Relaxed structures from a DFT study of an adlayer of C2H5 on Al-terminated Al3Ti(110)

They can include metastable forms and reference structures, such as a clean host or a free molecule. Learned potentials proposed many of the starting structures, and made any amorphous part.

A slab (Al66C14H35Ti18), relaxed in rev-vdW-DF2 with the first 48 atoms held:
133
Lattice="10.842 0 0 -2.7105 12.9145 0 0 0 27.5" pbc="T T F"
Al 1.355 2.152 6
Al 4.066 2.152 6
Al 6.776 2.152 6
Al 9.487 2.152 6
Al -1.355 6.457 6
Al 1.355 6.457 6
Al 4.066 6.457 6
Al 6.776 6.457 6
Al -1.355 10.762 6
Al 1.355 10.762 6
Al 4.066 10.762 6
Al 6.776 10.762 6
Al 0 0 7.355
Ti 2.711 0 7.355
Al 5.421 0 7.355
Ti 8.132 0 7.355
Ti 0 4.305 7.355
Al 2.71 4.305 7.355
Ti 5.421 4.305 7.355
Al 8.132 4.305 7.355
Al 0 8.61 7.355
Ti 2.711 8.61 7.355
Al 5.421 8.61 7.355
Ti 8.131 8.61 7.355
Al 1.355 2.152 8.71
Al 4.066 2.152 8.71
Al 6.776 2.152 8.71
Al 9.487 2.152 8.71
Al -1.355 6.457 8.71
Al 1.355 6.457 8.71
Al 4.066 6.457 8.71
Al 6.776 6.457 8.71
Al -1.355 10.762 8.71
Al 1.355 10.762 8.71
Al 4.066 10.762 8.71
Al 6.776 10.762 8.71
Ti 0 0 10.066
Al 2.711 0 10.066
Ti 5.421 0 10.066
Al 8.132 0 10.066
Al 0 4.305 10.066
Ti 2.71 4.305 10.066
Al 5.421 4.305 10.066
Ti 8.132 4.305 10.066
Ti 0 8.61 10.066
Al 2.711 8.61 10.066
Ti 5.421 8.61 10.066
Al 8.131 8.61 10.066
Al 1.362 2.155 11.323
Al 6.779 2.151 11.331
Al 6.787 6.454 11.345
Al 1.342 10.763 11.336
Al 6.764 10.762 11.321
Al 9.464 6.448 11.386
Al 9.498 2.132 11.468
Al 4.07 2.16 11.495
Al 1.342 6.462 11.451
Al 4.075 6.472 11.469
Al -1.367 10.77 11.47
Al 4.048 10.77 11.479
Ti 2.704 0.006 12.743
Ti 0.006 4.295 12.734
Ti 5.462 4.32 12.746
Ti 8.097 8.653 12.708
Ti 5.413 12.909 12.74
Ti 2.674 8.618 12.75
Al 8.164 4.245 12.898
Al -0.001 0.011 12.955
Al 2.743 4.408 13.031
Al -0.046 8.582 13.008
Al 5.388 8.611 12.961
Al 2.702 12.913 12.985
Al 1.373 2.19 13.911
Al 6.778 2.161 13.932
Al 1.331 10.76 13.935
Al 6.75 10.782 13.918
Al 6.817 6.419 13.978
Al 9.43 6.406 14.047
Al 4.08 2.207 14.326
Al 9.499 2.173 14.31
Al 1.302 6.455 14.286
Al 4.109 6.526 14.335
Al 4.042 10.72 14.335
Al -1.377 10.772 14.319
C 8.217 6.458 15.829
H 7.256 6.982 16.042
H 7.588 4.413 16.239
H 8.926 7.221 16.213
C 9.541 1.777 16.301
C 4.037 2.092 16.347
C 1.068 6.413 16.311
C 4.429 6.922 16.308
H 5.271 7.639 16.329
C -1.511 10.849 16.342
H 9.245 0.716 16.379
C 4.033 10.713 16.362
H 0.244 5.721 16.548
H -0.071 8.272 16.549
H 3.339 1.284 16.618
H 0.837 1.395 16.581
H 9.293 4.711 16.575
C 8.292 5.16 16.634
H -2.339 11.546 16.567
H 5.873 0.952 16.709
H 3.562 3.029 16.688
H 1.972 5.938 16.726
H 3.568 7.494 16.689
H 3.433 9.839 16.668
H -1.854 9.857 16.689
H 3.456 11.604 16.669
H 8.731 2.35 16.784
H 6.08 2.711 16.834
H 5.489 5.059 16.789
H 1.663 8.469 16.765
H 5.998 9.818 16.755
H 5.983 11.591 16.828
H 0.063 12.295 16.788
H 0.359 3.064 16.947
H 0.606 10.615 16.879
C 5.382 1.882 17.043
C 0.03 2.013 17.016
C 0.827 7.777 16.955
C 5.393 10.69 17.061
C -0.247 11.282 17.087
C 4.72 5.723 17.213
H 3.823 5.103 17.36
H 8.053 5.321 17.699
H 0.698 7.712 18.05
H -0.017 1.753 18.088
H 5.282 1.817 18.141
H 5.065 6.032 18.216
H 5.299 10.641 18.16
H -0.388 11.291 18.182

A slab (Al66C16H40Ti18), relaxed in rev-vdW-DF2 with the first 48 atoms held:
140
Lattice="10.842 0 0 -2.7105 12.9145 0 0 0 27.5" pbc="T T F"
Al 1.355 2.152 6
Al 4.066 2.152 6
Al 6.776 2.152 6
Al 9.487 2.152 6
Al -1.355 6.457 6
Al 1.355 6.457 6
Al 4.066 6.457 6
Al 6.776 6.457 6
Al -1.355 10.762 6
Al 1.355 10.762 6
Al 4.066 10.762 6
Al 6.776 10.762 6
Al 0 0 7.355
Ti 2.711 0 7.355
Al 5.421 0 7.355
Ti 8.132 0 7.355
Ti 0 4.305 7.355
Al 2.71 4.305 7.355
Ti 5.421 4.305 7.355
Al 8.132 4.305 7.355
Al 0 8.61 7.355
Ti 2.711 8.61 7.355
Al 5.421 8.61 7.355
Ti 8.131 8.61 7.355
Al 1.355 2.152 8.71
Al 4.066 2.152 8.71
Al 6.776 2.152 8.71
Al 9.487 2.152 8.71
Al -1.355 6.457 8.71
Al 1.355 6.457 8.71
Al 4.066 6.457 8.71
Al 6.776 6.457 8.71
Al -1.355 10.762 8.71
Al 1.355 10.762 8.71
Al 4.066 10.762 8.71
Al 6.776 10.762 8.71
Ti 0 0 10.066
Al 2.711 0 10.066
Ti 5.421 0 10.066
Al 8.132 0 10.066
Al 0 4.305 10.066
Ti 2.71 4.305 10.066
Al 5.421 4.305 10.066
Ti 8.132 4.305 10.066
Ti 0 8.61 10.066
Al 2.711 8.61 10.066
Ti 5.421 8.61 10.066
Al 8.131 8.61 10.066
Al 6.764 6.458 11.285
Al 1.347 10.757 11.324
Al 6.772 10.76 11.325
Al 9.512 2.127 11.446
Al 1.389 2.16 11.366
Al 4.056 2.163 11.354
Al 1.336 6.469 11.434
Al 6.777 2.152 11.458
Al 9.449 6.422 11.475
Al 4.069 6.489 11.459
Al -1.358 10.751 11.476
Al 4.055 10.777 11.473
Ti 0.017 4.274 12.748
Ti 5.417 4.322 12.726
Ti 2.678 8.627 12.73
Ti 8.087 8.605 12.744
Ti 0.027 12.872 12.693
Ti 5.445 12.911 12.754
Al 0.043 0.023 12.943
Al 2.723 4.447 12.945
Al 5.378 8.652 12.916
Al 5.448 0.01 13.015
Al 8.145 4.179 12.96
Al -0.046 8.541 13.022
Al 6.767 6.423 13.847
Al 1.356 10.739 13.917
Al 6.786 10.783 13.919
Al 1.425 2.225 14.006
Al 4.039 2.198 13.969
Al 6.745 2.123 14.309
Al 9.558 2.14 14.311
Al 1.338 6.428 14.256
Al 9.425 6.393 14.286
Al 4.113 6.525 14.307
Al -1.348 10.792 14.341
Al 4.071 10.753 14.338
C 2.742 2.056 15.758
H 3.516 1.292 15.983
H 7.906 5.294 16.031
H 5.478 7.835 15.991
H 1.836 1.486 16.062
H 10.611 0.737 16.154
C 9.831 1.518 16.239
C 8.79 5.944 16.182
C 4.622 7.161 16.188
C 6.617 2.576 16.29
H 5.896 3.409 16.33
C 1.324 6.601 16.29
H 3.849 3.824 16.388
H 0.124 8.429 16.363
H 1.859 8.714 16.388
C 4.08 10.784 16.364
C -1.444 10.864 16.367
H 8.918 0.972 16.524
H 2.1 4.012 16.473
H 3.806 7.828 16.508
H 7.584 3.022 16.571
C 2.917 3.296 16.633
H 9.549 5.278 16.623
H -2.311 11.502 16.616
H 3.482 11.671 16.637
H 0.559 5.92 16.693
H 2.289 6.241 16.671
H 7.729 7.795 16.697
H -1.727 9.848 16.69
H 3.505 9.912 16.71
C 1.074 8.033 16.754
H 6.048 9.929 16.815
H 6.033 11.702 16.758
H 0.699 10.769 16.857
H 0.018 12.4 16.914
H 5.298 0.969 17.022
H 0.193 3.187 17.018
H 5.764 5.478 17.021
C 8.437 7.078 17.146
C 5.443 10.82 17.057
C -0.204 11.343 17.126
C 6.229 1.492 17.297
C 10.207 2.529 17.325
C 4.982 6.196 17.316
H 7.006 0.718 17.383
H -1.516 7.647 17.449
H 9.363 3.187 17.578
H 2.945 3.039 17.705
H 4.113 5.612 17.654
H 1.044 8.122 17.855
H 7.969 6.693 18.068
H 5.361 6.742 18.197
H 5.351 10.851 18.158
H -0.327 11.249 18.219
H 6.076 1.911 18.307
H -0.326 2.028 18.26

A slab (Al66C16H40Ti18), relaxed in rev-vdW-DF2 with the first 48 atoms held:
140
Lattice="10.842 0 0 -2.7105 12.9145 0 0 0 27.5" pbc="T T F"
Al 1.355 2.152 6
Al 4.066 2.152 6
Al 6.776 2.152 6
Al 9.487 2.152 6
Al -1.355 6.457 6
Al 1.355 6.457 6
Al 4.066 6.457 6
Al 6.776 6.457 6
Al -1.355 10.762 6
Al 1.355 10.762 6
Al 4.066 10.762 6
Al 6.776 10.762 6
Al 0 0 7.355
Ti 2.711 0 7.355
Al 5.421 0 7.355
Ti 8.132 0 7.355
Ti 0 4.305 7.355
Al 2.71 4.305 7.355
Ti 5.421 4.305 7.355
Al 8.132 4.305 7.355
Al 0 8.61 7.355
Ti 2.711 8.61 7.355
Al 5.421 8.61 7.355
Ti 8.131 8.61 7.355
Al 1.355 2.152 8.71
Al 4.066 2.152 8.71
Al 6.776 2.152 8.71
Al 9.487 2.152 8.71
Al -1.355 6.457 8.71
Al 1.355 6.457 8.71
Al 4.066 6.457 8.71
Al 6.776 6.457 8.71
Al -1.355 10.762 8.71
Al 1.355 10.762 8.71
Al 4.066 10.762 8.71
Al 6.776 10.762 8.71
Ti 0 0 10.066
Al 2.711 0 10.066
Ti 5.421 0 10.066
Al 8.132 0 10.066
Al 0 4.305 10.066
Ti 2.71 4.305 10.066
Al 5.421 4.305 10.066
Ti 8.132 4.305 10.066
Ti 0 8.61 10.066
Al 2.711 8.61 10.066
Ti 5.421 8.61 10.066
Al 8.131 8.61 10.066
Al 6.788 2.158 11.283
Al 1.37 6.45 11.332
Al 6.784 6.456 11.32
Al -1.368 10.758 11.29
Al 1.369 2.146 11.434
Al 1.324 10.731 11.449
Al 4.051 10.776 11.441
Al 4.096 2.126 11.481
Al 9.483 2.177 11.454
Al -1.343 6.46 11.464
Al 4.081 6.464 11.496
Al 6.78 10.783 11.467
Ti 8.109 0.025 12.724
Ti 0.036 4.309 12.744
Ti 5.47 4.303 12.735
Ti 2.691 8.604 12.736
Ti 8.129 8.607 12.732
Ti -0.021 12.879 12.726
Al 10.812 0.084 12.939
Al 8.175 4.334 12.918
Al -0.016 8.558 12.92
Al 5.407 8.685 13.019
Al 2.676 12.817 12.953
Al 2.761 4.229 13.053
Al 6.763 2.119 13.842
Al 1.383 6.443 13.93
Al 6.78 6.479 13.913
Al -1.389 10.766 13.854
Al 1.366 2.102 14.225
Al 4.119 2.11 14.309
Al 9.432 2.178 14.282
Al -1.342 6.41 14.329
Al 4.081 6.463 14.333
Al 1.28 10.712 14.261
Al 4.04 10.727 14.265
Al 6.799 10.838 14.27
H 8.121 3.483 16.01
H 0.014 9.397 16.045
C 1.241 1.824 16.236
C 8.94 2.761 16.172
C 0.795 10.17 16.166
C 7.342 11.136 16.214
C 3.896 11.362 16.199
H 8.137 11.904 16.182
H 4.608 12.203 16.231
H 5.468 1.137 16.253
C 4.694 1.925 16.26
H 6.02 3.674 16.333
C 4.206 6.774 16.331
H 2.901 11.828 16.291
C -1.325 6.476 16.357
H 4.673 7.772 16.413
H 1.966 1.031 16.479
H 0.252 1.399 16.465
H 9.786 3.368 16.527
H 8.667 9.407 16.472
H -0.871 7.452 16.609
H 1.671 9.633 16.558
H -0.612 5.712 16.709
H 7.415 7.02 16.68
H 2.155 7.453 16.71
H 6.499 11.615 16.735
H 3.859 1.505 16.842
H 0.83 3.905 16.793
H 4.93 6.059 16.753
H -0.564 11.771 16.793
H 7.617 1.195 16.943
C 5.234 3.187 16.935
H 2.525 3.45 16.914
H 7.762 5.3 16.936
C 7.821 9.902 16.977
C 1.503 3.078 17.067
H 4.448 3.942 17.08
H 2.421 5.741 17.072
C 8.17 6.314 17.065
C 2.89 6.735 17.112
H 7.028 9.144 17.062
C 8.526 1.744 17.234
C 0.331 11.24 17.154
H 5.134 9.95 17.331
H 1.104 12.003 17.334
H 9.307 0.994 17.427
H 3.409 9.592 17.402
C 4.139 10.412 17.37
H 5.667 2.97 17.927
H 8.149 10.15 18.002
H 1.377 2.896 18.149
H 0.074 10.802 18.134
H 8.308 2.24 18.196
H 8.248 6.496 18.152
H 3.034 6.984 18.179
H 4.067 10.946 18.335

A slab (Al66C16H40Ti18), relaxed in rev-vdW-DF2 with the first 48 atoms held:
140
Lattice="10.842 0 0 -2.7105 12.9145 0 0 0 27.5" pbc="T T F"
Al 1.355 2.152 6
Al 4.066 2.152 6
Al 6.776 2.152 6
Al 9.487 2.152 6
Al -1.355 6.457 6
Al 1.355 6.457 6
Al 4.066 6.457 6
Al 6.776 6.457 6
Al -1.355 10.762 6
Al 1.355 10.762 6
Al 4.066 10.762 6
Al 6.776 10.762 6
Al 0 0 7.355
Ti 2.711 0 7.355
Al 5.421 0 7.355
Ti 8.132 0 7.355
Ti 0 4.305 7.355
Al 2.71 4.305 7.355
Ti 5.421 4.305 7.355
Al 8.132 4.305 7.355
Al 0 8.61 7.355
Ti 2.711 8.61 7.355
Al 5.421 8.61 7.355
Ti 8.131 8.61 7.355
Al 1.355 2.152 8.71
Al 4.066 2.152 8.71
Al 6.776 2.152 8.71
Al 9.487 2.152 8.71
Al -1.355 6.457 8.71
Al 1.355 6.457 8.71
Al 4.066 6.457 8.71
Al 6.776 6.457 8.71
Al -1.355 10.762 8.71
Al 1.355 10.762 8.71
Al 4.066 10.762 8.71
Al 6.776 10.762 8.71
Ti 0 0 10.066
Al 2.711 0 10.066
Ti 5.421 0 10.066
Al 8.132 0 10.066
Al 0 4.305 10.066
Ti 2.71 4.305 10.066
Al 5.421 4.305 10.066
Ti 8.132 4.305 10.066
Ti 0 8.61 10.066
Al 2.711 8.61 10.066
Ti 5.421 8.61 10.066
Al 8.131 8.61 10.066
Al 6.788 2.158 11.283
Al 1.37 6.45 11.332
Al 6.784 6.456 11.32
Al -1.367 10.757 11.29
Al 1.368 2.145 11.434
Al 1.324 10.73 11.449
Al 4.051 10.776 11.441
Al 4.096 2.126 11.481
Al 9.483 2.177 11.454
Al -1.343 6.46 11.464
Al 4.081 6.464 11.496
Al 6.78 10.782 11.467
Ti 8.108 0.025 12.724
Ti 0.035 4.308 12.745
Ti 5.469 4.303 12.735
Ti 2.691 8.604 12.736
Ti 8.129 8.607 12.732
Ti -0.021 12.878 12.726
Al 10.812 0.084 12.938
Al 8.174 4.334 12.917
Al -0.017 8.558 12.919
Al 5.407 8.685 13.019
Al 2.676 12.816 12.953
Al 2.761 4.229 13.055
Al 6.762 2.118 13.842
Al 1.383 6.443 13.929
Al 6.78 6.479 13.914
Al -1.39 10.766 13.854
Al 1.366 2.104 14.228
Al 4.118 2.107 14.308
Al 9.431 2.179 14.281
Al -1.342 6.409 14.329
Al 4.081 6.463 14.332
Al 1.279 10.712 14.261
Al 4.039 10.727 14.265
Al 6.798 10.838 14.27
H 8.112 3.482 16.003
H 0.011 9.386 16.035
C 1.225 1.797 16.235
C 8.931 2.761 16.169
C 0.794 10.156 16.163
C 7.34 11.128 16.216
C 3.892 11.359 16.2
H 8.138 11.892 16.188
H 4.605 12.198 16.235
H 5.462 1.136 16.259
C 4.683 1.92 16.259
H 6.011 3.667 16.345
C 4.2 6.767 16.331
H 2.898 11.825 16.291
H 0.235 1.365 16.441
C -1.323 6.471 16.357
H 4.651 7.772 16.419
H 1.949 1.001 16.471
H 9.775 3.369 16.526
H 8.657 9.393 16.467
H 1.67 9.612 16.547
H -0.869 7.446 16.612
H -0.609 5.706 16.707
H 7.417 7.012 16.685
H 2.14 7.415 16.714
H 6.498 11.608 16.738
H 3.846 1.496 16.836
H 0.827 3.877 16.811
H 4.935 6.062 16.75
H -0.562 11.75 16.81
H 7.609 1.193 16.938
C 5.212 3.187 16.935
H 7.766 5.292 16.939
H 2.506 3.385 17.004
C 7.812 9.888 16.973
C 1.471 3.031 17.1
H 4.425 3.944 17.055
H 2.428 5.702 17.058
C 8.173 6.306 17.068
C 2.885 6.703 17.109
H 7.016 9.132 17.052
C 8.514 1.746 17.232
C 0.335 11.216 17.163
H 5.127 9.947 17.336
H 1.108 11.978 17.346
H 9.297 0.998 17.432
H 3.403 9.585 17.4
C 4.131 10.408 17.372
H 5.623 2.978 17.937
H 8.139 10.129 18
H 0.081 10.768 18.139
H 8.29 2.244 18.191
H 1.29 2.831 18.171
H 8.253 6.487 18.154
H 3.023 6.942 18.179
H 4.054 10.94 18.337

A slab (Al66C18H45Ti18), relaxed in rev-vdW-DF2 with the first 48 atoms held:
147
Lattice="10.842 0 0 -2.7105 12.9145 0 0 0 27.5" pbc="T T F"
Al 1.355 2.152 6
Al 4.066 2.152 6
Al 6.776 2.152 6
Al 9.487 2.152 6
Al -1.355 6.457 6
Al 1.355 6.457 6
Al 4.066 6.457 6
Al 6.776 6.457 6
Al -1.355 10.762 6
Al 1.355 10.762 6
Al 4.066 10.762 6
Al 6.776 10.762 6
Al 0 0 7.355
Ti 2.711 0 7.355
Al 5.421 0 7.355
Ti 8.132 0 7.355
Ti 0 4.305 7.355
Al 2.71 4.305 7.355
Ti 5.421 4.305 7.355
Al 8.132 4.305 7.355
Al 0 8.61 7.355
Ti 2.711 8.61 7.355
Al 5.421 8.61 7.355
Ti 8.131 8.61 7.355
Al 1.355 2.152 8.71
Al 4.066 2.152 8.71
Al 6.776 2.152 8.71
Al 9.487 2.152 8.71
Al -1.355 6.457 8.71
Al 1.355 6.457 8.71
Al 4.066 6.457 8.71
Al 6.776 6.457 8.71
Al -1.355 10.762 8.71
Al 1.355 10.762 8.71
Al 4.066 10.762 8.71
Al 6.776 10.762 8.71
Ti 0 0 10.066
Al 2.711 0 10.066
Ti 5.421 0 10.066
Al 8.132 0 10.066
Al 0 4.305 10.066
Ti 2.71 4.305 10.066
Al 5.421 4.305 10.066
Ti 8.132 4.305 10.066
Ti 0 8.61 10.066
Al 2.711 8.61 10.066
Ti 5.421 8.61 10.066
Al 8.131 8.61 10.066
Al 1.372 2.155 11.33
Al 6.77 6.467 11.287
Al 1.351 10.768 11.261
Al 4.048 2.173 11.396
Al 6.774 2.165 11.444
Al 1.345 6.457 11.423
Al 4.073 6.497 11.444
Al 6.767 10.754 11.434
Al 9.511 2.122 11.457
Al 9.456 6.428 11.475
Al -1.337 10.743 11.468
Al 4.03 10.783 11.457
Ti 0.015 4.284 12.733
Ti 5.419 4.352 12.727
Ti 2.676 8.626 12.736
Ti 8.105 8.611 12.739
Ti 0.007 12.912 12.68
Ti 5.411 12.908 12.771
Al 2.721 4.44 12.909
Al 5.391 8.721 12.903
Al 5.42 0.095 12.964
Al 8.145 4.223 12.958
Al -0.038 8.524 13.023
Al -2.693 12.873 12.985
Al 6.767 6.476 13.847
Al 1.313 10.805 13.798
Al 1.402 2.244 13.945
Al 4.026 2.282 14.064
Al 1.344 6.459 14.231
Al 6.734 2.212 14.267
Al 9.552 2.164 14.279
Al 9.409 6.444 14.306
Al 4.106 6.548 14.268
Al -1.304 10.767 14.309
Al 6.761 10.845 14.259
Al 4.044 10.884 14.288
C 2.801 1.762 15.74
H 2.596 9.349 15.736
H 3.298 0.775 15.808
H 1.738 1.409 15.776
H 2.089 11.028 15.925
C 2.984 10.359 15.983
H 10.651 0.717 16.075
H 8.214 5.04 16.06
H 5.408 7.694 16.111
C 9.874 1.498 16.184
C 8.923 5.875 16.215
C 1.482 5.977 16.204
C 4.599 6.949 16.202
H 7.312 9.324 16.212
H -0.052 9.616 16.216
H 5.604 9.673 16.216
C 6.591 10.155 16.169
C 6.653 2.309 16.293
H 0.819 5.103 16.307
C -0.843 10.387 16.27
H 2.5 5.595 16.366
H 8.971 0.942 16.473
H 5.917 3.087 16.546
H 7.01 0.188 16.656
H 5.306 0.622 16.69
H 7.618 2.69 16.658
H 5.902 5.254 16.676
H -1.021 5.416 16.654
H 3.756 7.491 16.656
H -1.719 9.87 16.688
H 7.38 7.313 16.808
H 0.56 11.946 16.923
C 6.312 0.982 16.966
C 3.03 2.583 17.015
H 0.294 3.1 16.998
H 2.529 3.558 16.961
C 5.054 5.808 17.11
H 0.147 7.47 17.088
H 4.097 2.765 17.187
C 8.323 6.892 17.184
C 1.147 7.044 17.244
H 1.855 7.885 17.212
C -0.403 11.503 17.22
C 10.263 2.491 17.279
H 4.252 5.078 17.289
H -1.131 12.329 17.268
H 8.998 7.74 17.372
C 6.765 11.088 17.364
H 7.735 11.601 17.357
H 5.994 11.87 17.386
H 9.45 3.199 17.5
C 3.414 10.362 17.459
H 4.189 9.609 17.656
H 3.802 11.336 17.779
H 2.636 2.05 17.897
H 6.345 1.043 18.069
H 5.379 6.179 18.098
H 2.553 10.12 18.106
H -0.329 1.977 18.225
H 8.1 6.431 18.163
H -0.274 11.125 18.25
H 1.174 6.638 18.271
H 6.693 10.533 18.317

A slab (Al66C18H45Ti18), relaxed in rev-vdW-DF2 with the first 48 atoms held:
147
Lattice="10.842 0 0 -2.7105 12.9145 0 0 0 27.5" pbc="T T F"
Al 1.355 2.152 6
Al 4.066 2.152 6
Al 6.776 2.152 6
Al 9.487 2.152 6
Al -1.355 6.457 6
Al 1.355 6.457 6
Al 4.066 6.457 6
Al 6.776 6.457 6
Al -1.355 10.762 6
Al 1.355 10.762 6
Al 4.066 10.762 6
Al 6.776 10.762 6
Al 0 0 7.355
Ti 2.711 0 7.355
Al 5.421 0 7.355
Ti 8.132 0 7.355
Ti 0 4.305 7.355
Al 2.71 4.305 7.355
Ti 5.421 4.305 7.355
Al 8.132 4.305 7.355
Al 0 8.61 7.355
Ti 2.711 8.61 7.355
Al 5.421 8.61 7.355
Ti 8.131 8.61 7.355
Al 1.355 2.152 8.71
Al 4.066 2.152 8.71
Al 6.776 2.152 8.71
Al 9.487 2.152 8.71
Al -1.355 6.457 8.71
Al 1.355 6.457 8.71
Al 4.066 6.457 8.71
Al 6.776 6.457 8.71
Al -1.355 10.762 8.71
Al 1.355 10.762 8.71
Al 4.066 10.762 8.71
Al 6.776 10.762 8.71
Ti 0 0 10.066
Al 2.711 0 10.066
Ti 5.421 0 10.066
Al 8.132 0 10.066
Al 0 4.305 10.066
Ti 2.71 4.305 10.066
Al 5.421 4.305 10.066
Ti 8.132 4.305 10.066
Ti 0 8.61 10.066
Al 2.711 8.61 10.066
Ti 5.421 8.61 10.066
Al 8.131 8.61 10.066
Al 6.767 6.46 11.289
Al 1.352 10.761 11.288
Al 1.379 2.149 11.354
Al 9.515 2.121 11.448
Al 4.047 2.165 11.368
Al 6.774 2.172 11.444
Al 1.347 6.452 11.426
Al 4.043 10.801 11.45
Al 6.773 10.752 11.434
Al 9.456 6.417 11.476
Al 4.074 6.498 11.463
Al -1.34 10.738 11.455
Ti 0.015 4.261 12.743
Ti 5.416 4.332 12.733
Ti 2.681 8.642 12.734
Ti 8.105 8.592 12.73
Ti 0.02 12.876 12.684
Ti 8.133 0.019 12.761
Al 5.425 0.062 12.929
Al 2.718 4.43 12.917
Al 5.393 8.71 12.929
Al 8.141 4.195 12.958
Al -0.037 8.52 12.983
Al -2.684 12.873 12.984
Al 6.762 6.455 13.85
Al 1.342 10.742 13.854
Al 1.42 2.225 13.991
Al 4.035 2.223 14.002
Al 1.337 6.464 14.212
Al 6.778 10.817 14.247
Al 6.733 2.116 14.307
Al 9.556 2.146 14.298
Al 4.106 6.505 14.291
Al 9.408 6.465 14.302
Al -1.306 10.737 14.276
Al 4 10.79 14.251
C 2.794 1.838 15.736
H 3.46 0.959 15.86
H 1.815 1.328 15.905
H 2.836 12.28 15.929
H 8.202 5.08 16.043
H 5.39 7.779 16.029
H 10.546 0.671 16.106
H -0.034 9.557 16.145
C 3.624 11.526 16.112
C 9.793 1.476 16.209
H 6.007 3.579 16.206
C 8.91 5.911 16.209
C 1.449 6.041 16.196
C 4.53 7.108 16.192
H 7.308 9.333 16.183
C 6.626 10.2 16.188
C -0.794 10.357 16.22
C 6.682 2.707 16.261
H 0.793 5.165 16.321
H 5.62 9.763 16.274
H 2.47 5.673 16.358
H 4.519 12.111 16.376
H 8.86 0.948 16.464
H 7.678 3.136 16.454
H 3.702 7.774 16.483
H -1.044 5.45 16.665
H -1.665 9.885 16.697
H 0.666 11.923 16.687
C 3.021 2.863 16.85
H 4.001 3.349 16.761
H 2.266 3.656 16.818
H 7.344 7.334 16.772
H 2.305 10.038 17.018
H 0.241 3.023 17.082
H 5.683 5.455 17.058
H 0.097 7.507 17.095
H 1.794 7.987 17.126
C -0.26 11.488 17.099
C 8.285 6.923 17.167
C 1.118 7.124 17.216
H -0.984 12.313 17.204
H 5.334 1.278 17.264
C 10.19 2.431 17.335
C 4.862 6.138 17.326
C 3.209 10.616 17.265
H 7.858 11.608 17.345
C 6.285 1.806 17.431
H 8.946 7.779 17.369
C 6.9 11.076 17.409
H 3.994 9.893 17.533
H 7.042 1.032 17.624
H 9.393 3.152 17.566
H 4.001 5.52 17.617
H 6.124 11.841 17.551
H 2.972 2.386 17.843
H 8.046 6.459 18.14
H -0.022 11.134 18.117
H 5.183 6.684 18.231
H 2.981 11.199 18.176
H 10.414 1.886 18.27
H 1.206 6.749 18.252
H 6.925 10.466 18.329
H 6.174 2.391 18.361
